Relaxed structures from a DFT study of these cases:
- pinacolborane adsorbed on methylated amorphous SiO2 (a model of SiOCH), with 2.8 Si-CH3 and 1.4 OH per nm²
- the reaction O-H* + HBpin → O-B(pin)* + H2 (HBpin = pinacolborane) on methylated amorphous SiO2 (a model of SiOCH), with 2.8 Si-CH3 and 1.4 OH per nm²

They can include metastable forms and reference structures, such as a clean host or a free molecule. Learned potentials proposed many of the starting structures, and made any amorphous part.

A slab (BC10H31O58Si29), relaxed in r2SCAN+rVV10 with the first 34 atoms held:
129
Lattice="12.0481 0 0 -0.1842 12.0409 0 0 0 32.5" pbc="T T F"
H 6.495 8.504 6
H 1.397 2.37 6.221
H 5.891 4.253 6.189
H 11.44 11.547 6.236
O 0.269 11.59 6.618
O 0.771 2.226 6.933
O 8.161 3.645 7.092
H 10.634 4.226 7.212
Si 6.606 3.958 7.436
Si 6.571 8.685 7.449
Si 0.771 0.764 7.654
O 7.192 10.182 7.744
H 2.94 4.14 7.884
Si 9.444 3.98 8.027
O 5.941 2.668 8.148
O 7.549 7.546 8.092
O 5.076 8.57 8.086
O 2.237 0.405 8.21
O 6.488 5.182 8.481
O 9.145 0.083 8.704
O 11.695 0.874 8.784
O 9.067 5.368 8.81
O 3.884 10.753 8.875
O 9.703 2.679 8.951
Si 7.654 6.183 8.968
Si 7.948 10.878 9.001
Si 3.326 0.06 9.347
Si 10.2 1.178 9.301
Si 4.285 9.267 9.312
O 8.806 9.659 9.647
O 2.968 8.441 9.835
O 6.863 11.426 10.101
O 5.329 9.28 10.562
O 2.308 11.819 10.685
Si 3.015 4.298 9.331
O 3.01 5.893 9.47
O 4.473 1.164 9.662
Si 5.366 2.515 9.669
O 4.384 3.746 9.989
O 1.802 3.595 10.149
O 7.308 6.462 10.517
Si 2.848 7.024 10.581
O 6.535 2.626 10.809
O 10.327 1.09 10.903
Si 9.203 9.482 11.213
O 1.406 6.793 11.291
O 11.727 3.266 11.539
O 10.68 10.031 11.482
O 4.134 7.033 11.584
Si 1.299 3.316 11.665
O 9.021 7.968 11.719
Si 7.093 11.468 11.715
Si 10.466 2.34 11.922
O 9.038 3.16 11.866
Si 4.971 8.4 11.917
Si 7.578 2.412 12.034
Si 7.677 7.091 11.952
Si 2.004 0.292 12.134
O 7.938 0.848 12.058
O 8.174 10.35 12.097
O 1.961 1.927 12.213
O 0.316 11.826 12.342
O 6.411 7.963 12.516
O 1.689 4.575 12.641
O 5.865 11.275 12.747
Si 1.156 6.121 12.754
Si 11.431 10.602 12.793
O 3.986 9.252 12.867
O 8.005 5.966 13.038
O 0.257 9.346 13.301
O 2.74 11.617 13.259
O 10.757 1.826 13.412
O 11.695 6.116 13.358
O 7.071 2.756 13.537
H 9.211 3.889 13.741
O 1.923 7.172 13.743
O 10.39 11.244 13.878
Si 3.354 10.278 13.954
Si 1.126 8.478 14.358
Si 5.96 11.252 14.413
Si 10.311 0.701 14.481
O 9.16 4.272 14.626
Si 8.501 5.769 14.579
H 7.045 9.115 14.715
H 8.27 10.375 14.721
O 8.768 1.002 14.83
O 6.219 0.732 14.938
Si 7.376 1.865 14.908
Si 11.305 6.461 14.941
O 2.273 9.487 14.871
O 9.715 6.797 14.969
O 4.526 10.718 14.952
C 7.265 10.129 15.053
H 6.221 5.49 15.43
O 0.065 7.831 15.396
C 7.102 6.056 15.733
H 6.842 7.116 15.722
O 11.198 0.93 15.804
H 11.422 4.143 15.772
H 0.882 5.033 16.055
C 11.84 5.106 16.063
H 7.239 10.14 16.146
C 7.246 2.772 16.496
H 6.352 3.393 16.531
H 8.119 3.385 16.703
O 0.062 10.994 16.655
B 11.82 0.235 16.788
H 7.356 5.788 16.759
H 11.535 5.316 17.091
H 7.153 2.017 17.28
H 2.554 0.304 17.486
H 1.259 8.661 17.514
H 2.396 10.01 17.459
H 10.922 9.04 17.824
O 12.023 0.785 18.025
C 1.547 9.595 17.996
C 0.371 10.547 18.013
C 2.267 0.349 18.538
C 11.168 9.842 18.52
H 10.321 10.528 18.572
C 0.655 11.902 18.741
H 2.332 1.386 18.869
H 1.849 9.369 19.021
H 2.792 11.795 19.116
H 11.328 9.411 19.51
C 0.28 11.923 20.208
H 11.264 11.741 20.348
H 0.705 0.857 20.634
H 0.842 11.164 20.756
